Relaxed structures: F-43m GaAs(110) on P42/mnm MnF2(100)

2 cells of GaAs(110) on 3 of MnF2(100), with [001] along [01-1]; the film is strained by +4.8% and +0.9% in the plane and −1.3% along its normal. The learned potential PET-MAD placed the film on the substrate, for up to three pairs of terminations. DFT then relaxed up to 6 Å on each side of the interface, with the rest of the substrate held and the rest of the film rigid, and the same atoms of each slab alone.

The strained slab of F-43m GaAs(110) alone (24 As and 24 Ga atoms), relaxed in r2SCAN+rVV10:
48
Lattice="3.2897 4.8354 0 -6.5793 4.8354 0 0 0 35.84" pbc="T T F"
As 0.034 2.355 6.882
As -3.256 4.772 6.882
Ga -2.306 2.6 7.538
Ga -5.596 5.017 7.538
Ga 0.751 3.465 8.975
Ga -2.538 5.882 8.975
As -0.07 5.85 9.053
As -3.359 8.268 9.053
Ga -2.532 2.274 11.032
As -0.052 2.256 11.009
Ga -5.822 4.691 11.032
As -3.342 4.674 11.009
Ga 0.751 3.474 12.992
Ga -2.539 5.891 12.992
As -0.069 5.864 12.992
As -3.358 8.282 12.992
As -0.069 2.238 14.963
Ga -2.538 2.265 14.963
Ga -5.828 4.682 14.963
As -3.358 4.656 14.963
Ga 0.751 3.474 16.934
Ga -2.539 5.891 16.934
As -0.069 5.864 16.935
As -3.358 8.282 16.935
As -0.069 2.238 18.906
Ga -2.538 2.265 18.906
Ga -5.828 4.682 18.906
As -3.358 4.656 18.906
Ga 0.751 3.474 20.877
Ga -2.539 5.891 20.877
As -0.069 5.864 20.878
As -3.358 8.282 20.878
As -0.069 2.238 22.849
Ga -2.538 2.265 22.849
Ga -5.828 4.682 22.849
As -3.358 4.656 22.849
Ga 0.757 3.486 24.808
Ga -2.532 5.903 24.808
As -0.053 5.884 24.83
As -3.342 8.302 24.83
As -0.071 2.222 26.788
As -3.361 4.64 26.788
Ga -2.54 2.254 26.863
Ga -5.83 4.671 26.863
Ga 0.987 3.804 28.306
Ga -2.303 6.222 28.306
As 0.036 5.975 28.958
As -3.254 8.393 28.958
